Relaxed surfaces of Fe7Si4O16 (P21/c)

Miller indices refer to the conventional cell with roughly a = 12.0 Å, b = 4.9 Å, c = 10.4 Å, beta = 90.9°. A slab's termination, or an adsorbate's site, needn't be the most stable one. Unless it was free, the lattice is the bulk crystal's, which may come from another functional.

A (100) slab with H2O added as an adsorbate (28 Fe, 2 H, 65 O and 16 Si atoms), relaxed in r2SCAN+U with the first 32 atoms held:
111
Lattice="9.6883 0 0 0 10.3198 0 0 0 25.5592" pbc="T T F"
O 3.39 1.89 5.888
O 8.222 1.894 5.897
O 3.853 7.048 5.886
O 8.7 7.05 5.888
Si 2.655 0.919 6.937
Si 7.499 0.916 6.947
Si 4.585 6.078 6.937
Si 9.429 6.078 6.939
O 1.044 1.041 7.033
O 5.887 1.027 7.048
O 4.097 4.515 6.982
O 8.935 4.516 6.983
O 1.352 6.193 7.034
O 6.196 6.201 7.037
O 3.141 9.676 6.976
O 7.998 9.676 6.982
Fe 4.66 2.646 7.095
Fe 9.5 2.65 7.097
Fe 2.581 7.807 7.09
Fe 7.429 7.81 7.093
O 3.438 1.54 8.323
O 8.281 1.538 8.332
Fe 2.425 4.968 8.33
Fe 7.268 4.971 8.33
O 3.801 6.7 8.32
O 8.647 6.702 8.324
Fe 4.811 10.122 8.335
Fe 9.666 10.13 8.33
O 1.393 8.431 8.649
O 0.994 3.273 8.655
O 5.841 3.271 8.655
O 6.254 8.443 8.655
O 3.694 9.207 9.926
O 1.369 0.326 9.982
O 6.191 0.32 10.021
Fe 2.472 2.102 10.043
Fe 7.316 2.103 10.048
Si 0.337 4.012 9.968
Si 5.181 4.011 9.964
O 3.555 4.071 9.963
O 8.399 4.076 9.966
O 1.05 5.49 9.982
O 5.888 5.491 9.971
Fe 4.777 7.262 10.04
Fe 9.626 7.264 10.037
Si 2.073 9.162 9.956
Si 6.915 9.16 9.976
O 8.539 9.234 9.965
O 1.005 3.262 11.263
O 5.854 3.26 11.255
O 1.418 8.414 11.259
O 6.253 8.394 11.261
Fe 2.437 4.985 11.527
Fe 7.261 4.989 11.527
Fe 0.001 10.14 11.527
Fe 4.842 10.141 11.527
O 8.276 1.547 11.791
O 3.43 1.58 11.802
O 3.84 6.711 11.809
O 8.685 6.708 11.795
Fe 0.069 2.702 13.018
Fe 4.917 2.699 13.011
Fe 2.382 7.866 13.009
Fe 7.193 7.863 13.035
O 3.492 9.652 13.032
O 1.146 0.737 13.092
Si 2.77 0.811 13.087
O 5.994 0.756 13.119
Si 7.614 0.8 13.089
O 3.812 4.48 13.086
O 8.647 4.473 13.077
O 1.296 5.892 13.09
O 6.141 5.896 13.081
Si 4.517 5.968 13.108
Si 9.358 5.951 13.077
O 8.318 9.636 13.071
O 3.424 1.527 14.413
O 8.303 1.533 14.393
O 3.845 6.692 14.418
O 8.713 6.68 14.4
O 5.902 3.214 14.725
O 1.057 3.285 14.742
Fe 2.437 5.001 14.705
Fe 7.276 4.981 14.718
O 6.231 8.411 14.738
O 1.391 8.45 14.724
Fe 4.898 10.132 14.713
Fe 9.678 10.16 14.722
Fe 0.169 7.323 15.92
Fe 7.129 2.124 15.968
Fe 2.275 2.172 15.959
O 8.363 3.751 16.025
O 5.671 5.412 16.024
O 8.632 8.89 16.027
O 3.779 9.001 16.002
O 1.634 0.323 16.08
O 6.571 0.267 16.085
O 3.522 3.799 16.054
Si 0.278 3.902 16.13
Si 5.148 3.864 16.1
O 0.773 5.471 16.11
Fe 4.92 7.245 16.138
Si 7.006 9.003 16.111
Si 2.176 9.104 16.088
O 5.856 2.895 17.167
O 1.039 2.96 17.186
O 1.493 8.092 17.159
O 6.286 8.062 17.192
H 3.272 5.605 17.474
O 3.516 6.541 17.488
H 2.662 7.078 17.52

A (100) slab with H2O added as an adsorbate (28 Fe, 2 H, 65 O and 16 Si atoms), relaxed in r2SCAN+U with the first 32 atoms held:
111
Lattice="9.6883 0 0 0 10.3198 0 0 0 25.5592" pbc="T T F"
O 3.39 1.89 5.888
O 8.222 1.894 5.897
O 3.853 7.048 5.886
O 8.7 7.05 5.888
Si 2.655 0.919 6.937
Si 7.499 0.916 6.947
Si 4.585 6.078 6.937
Si 9.429 6.078 6.939
O 1.044 1.041 7.033
O 5.887 1.027 7.048
O 4.097 4.515 6.982
O 8.935 4.516 6.983
O 1.352 6.193 7.034
O 6.196 6.201 7.037
O 3.141 9.676 6.976
O 7.998 9.676 6.982
Fe 4.66 2.646 7.095
Fe 9.5 2.65 7.097
Fe 2.581 7.807 7.09
Fe 7.429 7.81 7.093
O 3.438 1.54 8.323
O 8.281 1.538 8.332
Fe 2.425 4.968 8.33
Fe 7.268 4.971 8.33
O 3.801 6.7 8.32
O 8.647 6.702 8.324
Fe 4.811 10.122 8.335
Fe 9.666 10.13 8.33
O 1.393 8.431 8.649
O 0.994 3.273 8.655
O 5.841 3.271 8.655
O 6.254 8.443 8.655
O 3.693 9.208 9.931
O 1.368 0.325 9.981
O 6.192 0.322 10.017
Fe 2.471 2.102 10.042
Fe 7.314 2.103 10.047
Si 0.336 4.012 9.968
Si 5.18 4.011 9.963
O 3.554 4.071 9.962
O 8.398 4.076 9.966
O 1.048 5.49 9.982
O 5.887 5.49 9.971
Fe 4.776 7.261 10.04
Fe 9.624 7.263 10.038
Si 2.072 9.162 9.957
Si 6.914 9.162 9.975
O 8.539 9.234 9.966
O 1.002 3.262 11.264
O 5.85 3.26 11.255
O 1.415 8.414 11.26
O 6.252 8.398 11.261
Fe 2.434 4.985 11.527
Fe 7.259 4.988 11.527
Fe -0.001 10.141 11.527
Fe 4.839 10.141 11.525
O 8.273 1.547 11.79
O 3.427 1.577 11.801
O 3.839 6.708 11.805
O 8.681 6.707 11.794
Fe 0.065 2.702 13.017
Fe 4.912 2.699 13.01
Fe 2.378 7.864 13.008
Fe 7.188 7.864 13.034
O 3.485 9.649 13.034
O 1.142 0.736 13.092
Si 2.766 0.808 13.087
O 5.99 0.753 13.113
Si 7.61 0.799 13.087
O 3.81 4.48 13.085
O 8.644 4.473 13.08
O 1.292 5.894 13.089
O 6.138 5.897 13.078
Si 4.514 5.967 13.106
Si 9.355 5.952 13.078
O 8.315 9.636 13.072
O 3.422 1.525 14.411
O 8.297 1.533 14.392
O 3.841 6.694 14.414
O 8.708 6.682 14.4
O 5.899 3.213 14.723
O 1.055 3.287 14.739
Fe 2.434 5.004 14.707
Fe 7.272 4.985 14.72
O 1.386 8.446 14.727
O 6.227 8.408 14.741
Fe 4.894 10.13 14.711
Fe 9.672 10.158 14.722
Fe 0.163 7.323 15.923
Fe 7.125 2.125 15.967
Fe 2.27 2.172 15.956
O 3.519 3.796 16.049
O 8.359 3.751 16.024
O 5.665 5.412 16.018
O 8.627 8.89 16.028
O 3.774 9.001 16.002
O 1.628 0.321 16.076
O 6.565 0.267 16.083
Si 0.274 3.902 16.128
Si 5.144 3.863 16.096
O 0.765 5.472 16.108
Fe 4.914 7.248 16.139
Si 7.001 9.003 16.112
Si 2.171 9.102 16.088
O 5.853 2.898 17.166
O 1.033 2.956 17.183
O 1.488 8.092 17.161
O 6.282 8.062 17.194
H 3.303 5.62 17.517
O 3.522 6.561 17.491
H 2.657 7.085 17.512

A (100) slab with NH3 added as an adsorbate (28 Fe, 3 H, 1 N, 64 O and 16 Si atoms), relaxed in r2SCAN+U with the first 32 atoms held:
112
Lattice="9.6883 0 0 0 10.3198 0 0 0 25.5592" pbc="T T F"
O 3.39 1.89 5.888
O 8.222 1.894 5.897
O 3.853 7.048 5.886
O 8.7 7.05 5.888
Si 2.655 0.919 6.937
Si 7.499 0.916 6.947
Si 4.585 6.078 6.937
Si 9.429 6.078 6.939
O 1.044 1.041 7.033
O 5.887 1.027 7.048
O 4.097 4.515 6.982
O 8.935 4.516 6.983
O 1.352 6.193 7.034
O 6.196 6.201 7.037
O 3.141 9.676 6.976
O 7.998 9.676 6.982
Fe 4.66 2.646 7.095
Fe 9.5 2.65 7.097
Fe 2.581 7.807 7.09
Fe 7.429 7.81 7.093
O 3.438 1.54 8.323
O 8.281 1.538 8.332
Fe 2.425 4.968 8.33
Fe 7.268 4.971 8.33
O 3.801 6.7 8.32
O 8.647 6.702 8.324
Fe 4.811 10.122 8.335
Fe 9.666 10.13 8.33
O 1.393 8.431 8.649
O 0.994 3.273 8.655
O 5.841 3.271 8.655
O 6.254 8.443 8.655
O 3.692 9.206 9.934
O 1.368 0.326 9.978
O 6.193 0.322 10.016
Fe 2.469 2.102 10.04
Fe 7.314 2.103 10.046
Si 0.336 4.011 9.968
Si 5.18 4.01 9.963
O 3.554 4.07 9.963
O 8.397 4.077 9.968
O 1.049 5.489 9.985
O 5.885 5.491 9.973
Fe 4.772 7.259 10.045
Fe 9.623 7.262 10.039
Si 2.07 9.162 9.957
Si 6.914 9.161 9.975
O 8.538 9.235 9.967
O 1.002 3.259 11.262
O 5.852 3.258 11.254
O 1.409 8.414 11.257
O 6.252 8.398 11.262
Fe 2.433 4.982 11.529
Fe 7.257 4.989 11.529
Fe 4.838 10.137 11.524
Fe 9.685 10.138 11.526
O 8.271 1.544 11.79
O 3.429 1.571 11.796
O 3.834 6.717 11.821
O 8.68 6.704 11.794
Fe 0.064 2.7 13.014
Fe 4.909 2.696 13.004
Fe 2.374 7.862 13.009
Fe 7.185 7.862 13.038
O 3.481 9.644 13.035
O 1.141 0.736 13.086
O 5.987 0.746 13.112
Si 2.765 0.804 13.081
Si 7.608 0.796 13.086
O 3.806 4.476 13.081
O 8.646 4.473 13.082
O 1.291 5.893 13.091
O 6.132 5.896 13.082
Si 4.508 5.964 13.117
Si 9.354 5.954 13.08
O 8.311 9.633 13.076
O 3.425 1.523 14.402
O 8.294 1.531 14.39
O 3.832 6.674 14.435
O 8.705 6.684 14.4
O 5.908 3.212 14.711
O 1.049 3.28 14.739
Fe 2.426 5 14.712
Fe 7.279 4.984 14.712
O 1.388 8.442 14.72
Fe 4.886 10.127 14.71
Fe 9.674 10.155 14.717
O 6.227 8.402 14.752
Fe 2.271 2.171 15.944
Fe 0.17 7.327 15.932
Fe 7.122 2.124 15.958
O 8.358 3.742 16.031
O 3.524 3.789 16.025
O 5.675 5.409 16.014
O 8.626 8.897 16.025
O 3.766 9.004 16.009
O 1.629 0.326 16.062
O 6.557 0.269 16.083
Si 0.274 3.896 16.13
Si 5.144 3.863 16.079
O 0.756 5.467 16.108
Fe 4.922 7.249 16.131
Si 7.003 9.008 16.117
Si 2.16 9.099 16.088
O 5.845 2.9 17.159
O 1.039 2.952 17.184
O 1.452 8.123 17.165
O 6.292 8.077 17.214
N 3.737 6.635 17.797
H 2.828 7.118 17.827
H 3.556 5.637 17.859
H 4.291 6.907 18.604

A (100) slab with NH3 added as an adsorbate (28 Fe, 3 H, 1 N, 64 O and 16 Si atoms), relaxed in r2SCAN+U with the first 32 atoms held:
112
Lattice="9.6883 0 0 0 10.3198 0 0 0 25.5592" pbc="T T F"
O 3.39 1.89 5.888
O 8.222 1.894 5.897
O 3.853 7.048 5.886
O 8.7 7.05 5.888
Si 2.655 0.919 6.937
Si 7.499 0.916 6.947
Si 4.585 6.078 6.937
Si 9.429 6.078 6.939
O 1.044 1.041 7.033
O 5.887 1.027 7.048
O 4.097 4.515 6.982
O 8.935 4.516 6.983
O 1.352 6.193 7.034
O 6.196 6.201 7.037
O 3.141 9.676 6.976
O 7.998 9.676 6.982
Fe 4.66 2.646 7.095
Fe 9.5 2.65 7.097
Fe 2.581 7.807 7.09
Fe 7.429 7.81 7.093
O 3.438 1.54 8.323
O 8.281 1.538 8.332
Fe 2.425 4.968 8.33
Fe 7.268 4.971 8.33
O 3.801 6.7 8.32
O 8.647 6.702 8.324
Fe 4.811 10.122 8.335
Fe 9.666 10.13 8.33
O 1.393 8.431 8.649
O 0.994 3.273 8.655
O 5.841 3.271 8.655
O 6.254 8.443 8.655
O 3.695 9.204 9.921
O 1.371 0.326 9.98
O 6.192 0.319 10.024
Fe 2.472 2.103 10.041
Fe 7.318 2.103 10.049
Si 0.338 4.013 9.969
Si 5.183 4.012 9.964
O 3.556 4.072 9.966
O 8.4 4.079 9.969
O 1.053 5.49 9.981
O 5.887 5.492 9.97
Fe 4.776 7.261 10.043
Fe 9.628 7.262 10.038
Si 2.075 9.162 9.954
Si 6.917 9.158 9.976
O 8.54 9.234 9.963
O 1.005 3.263 11.265
O 5.858 3.261 11.254
O 1.418 8.415 11.257
O 6.257 8.392 11.261
Fe 2.439 4.982 11.531
Fe 7.263 4.993 11.529
Fe 0.005 10.141 11.525
Fe 4.846 10.139 11.525
O 8.277 1.549 11.793
O 3.436 1.579 11.793
O 3.836 6.718 11.819
O 8.691 6.701 11.794
Fe 0.074 2.702 13.021
Fe 4.923 2.697 13.007
Fe 2.382 7.867 13.005
Fe 7.196 7.864 13.037
O 3.498 9.65 13.024
O 1.154 0.739 13.085
Si 2.777 0.81 13.078
O 6.001 0.75 13.126
Si 7.619 0.797 13.09
O 3.82 4.48 13.085
O 8.649 4.475 13.093
O 1.301 5.89 13.09
O 6.143 5.907 13.068
Si 4.522 5.968 13.11
Si 9.364 5.955 13.083
O 8.325 9.633 13.067
O 3.438 1.527 14.399
O 8.312 1.526 14.395
O 3.855 6.682 14.433
O 8.719 6.69 14.401
O 5.925 3.201 14.716
O 1.066 3.281 14.742
Fe 2.443 5.002 14.712
Fe 7.296 4.979 14.719
O 1.403 8.445 14.719
O 6.237 8.412 14.75
Fe 4.902 10.133 14.713
Fe -0.001 10.158 14.718
Fe 2.291 2.172 15.945
Fe 0.183 7.329 15.931
Fe 7.143 2.123 15.97
O 8.382 3.734 16.043
O 3.544 3.793 16.027
O 5.705 5.407 15.997
O 8.637 8.897 16.023
O 3.783 9.006 16.003
O 1.646 0.329 16.06
O 6.574 0.272 16.098
Si 0.296 3.899 16.136
Si 5.165 3.861 16.079
O 0.778 5.471 16.105
Fe 4.934 7.247 16.124
Si 7.014 9.009 16.119
Si 2.177 9.103 16.087
O 5.866 2.909 17.167
O 1.07 2.962 17.19
O 1.464 8.126 17.16
O 6.302 8.067 17.208
H 3.517 5.592 17.753
N 3.734 6.585 17.757
H 2.842 7.095 17.801
H 4.273 6.785 18.594

A (100) slab (28 Fe, 64 O and 16 Si atoms), relaxed in r2SCAN+U with the first 32 atoms held:
108
Lattice="9.6883 0 0 0 10.3198 0 0 0 25.5592" pbc="T T F"
O 3.39 1.89 5.888
O 8.222 1.894 5.897
O 3.853 7.048 5.886
O 8.7 7.05 5.888
Si 2.655 0.919 6.937
Si 7.499 0.916 6.947
Si 4.585 6.078 6.937
Si 9.429 6.078 6.939
O 1.044 1.041 7.033
O 5.887 1.027 7.048
O 4.097 4.515 6.982
O 8.935 4.516 6.983
O 1.352 6.193 7.034
O 6.196 6.201 7.037
O 3.141 9.676 6.976
O 7.998 9.676 6.982
Fe 4.66 2.646 7.095
Fe 9.5 2.65 7.097
Fe 2.581 7.807 7.09
Fe 7.429 7.81 7.093
O 3.438 1.54 8.323
O 8.281 1.538 8.332
Fe 2.425 4.968 8.33
Fe 7.268 4.971 8.33
O 3.801 6.7 8.32
O 8.647 6.702 8.324
Fe 4.811 10.122 8.335
Fe 9.666 10.13 8.33
O 1.393 8.431 8.649
O 0.994 3.273 8.655
O 5.841 3.271 8.655
O 6.254 8.443 8.655
O 3.696 9.207 9.921
O 1.37 0.327 9.979
O 6.189 0.318 10.026
Fe 2.472 2.103 10.042
Si 0.336 4.011 9.967
Si 5.181 4.01 9.966
O 3.555 4.073 9.963
O 8.398 4.072 9.964
O 1.047 5.489 9.979
O 5.89 5.49 9.977
Fe 4.778 7.263 10.035
Fe 9.629 7.264 10.038
Si 2.075 9.164 9.954
Si 6.917 9.159 9.976
O 8.54 9.238 9.966
Fe 7.317 2.101 10.052
O 1.004 3.26 11.261
O 5.851 3.26 11.259
O 1.419 8.418 11.257
O 6.26 8.392 11.262
Fe 2.425 4.982 11.529
Fe 7.267 4.987 11.526
Fe 0.002 10.144 11.528
Fe 4.847 10.144 11.53
O 3.433 1.577 11.798
O 8.274 1.552 11.801
O 3.841 6.707 11.796
O 8.689 6.708 11.793
Fe 0.064 2.705 13.017
Fe 4.913 2.706 13.021
Fe 2.377 7.867 13.004
Fe 7.22 7.866 13.016
O 3.505 9.649 13.031
O 1.152 0.729 13.09
Si 2.775 0.807 13.082
O 5.997 0.764 13.139
Si 7.618 0.805 13.104
O 3.801 4.479 13.081
O 8.645 4.479 13.074
O 1.294 5.895 13.091
O 6.136 5.895 13.094
Si 4.51 5.958 13.091
Si 9.356 5.957 13.087
O 8.322 9.642 13.078
O 3.433 1.52 14.406
O 8.302 1.537 14.409
O 3.85 6.7 14.4
O 8.697 6.696 14.398
O 1.043 3.266 14.732
O 5.89 3.269 14.736
Fe 2.424 4.996 14.727
Fe 7.264 5 14.725
O 1.413 8.434 14.723
O 6.254 8.431 14.736
Fe 0.026 10.157 14.727
Fe 4.884 10.173 14.729
Fe 2.259 2.157 15.966
Fe 7.111 2.163 15.968
O 3.494 3.766 16.02
O 8.337 3.778 16.021
Fe 0.193 7.318 15.956
Fe 5.031 7.323 15.96
O 3.805 8.944 16.007
O 8.649 8.925 16.023
O 1.691 0.292 16.082
O 6.556 0.294 16.088
Si 0.261 3.891 16.115
Si 5.106 3.891 16.119
O 0.755 5.452 16.07
O 5.591 5.455 16.075
Si 7.038 9.049 16.122
Si 2.193 9.053 16.11
O 0.988 2.92 17.168
O 5.838 2.922 17.171
O 1.471 8.071 17.157
O 6.302 8.077 17.169
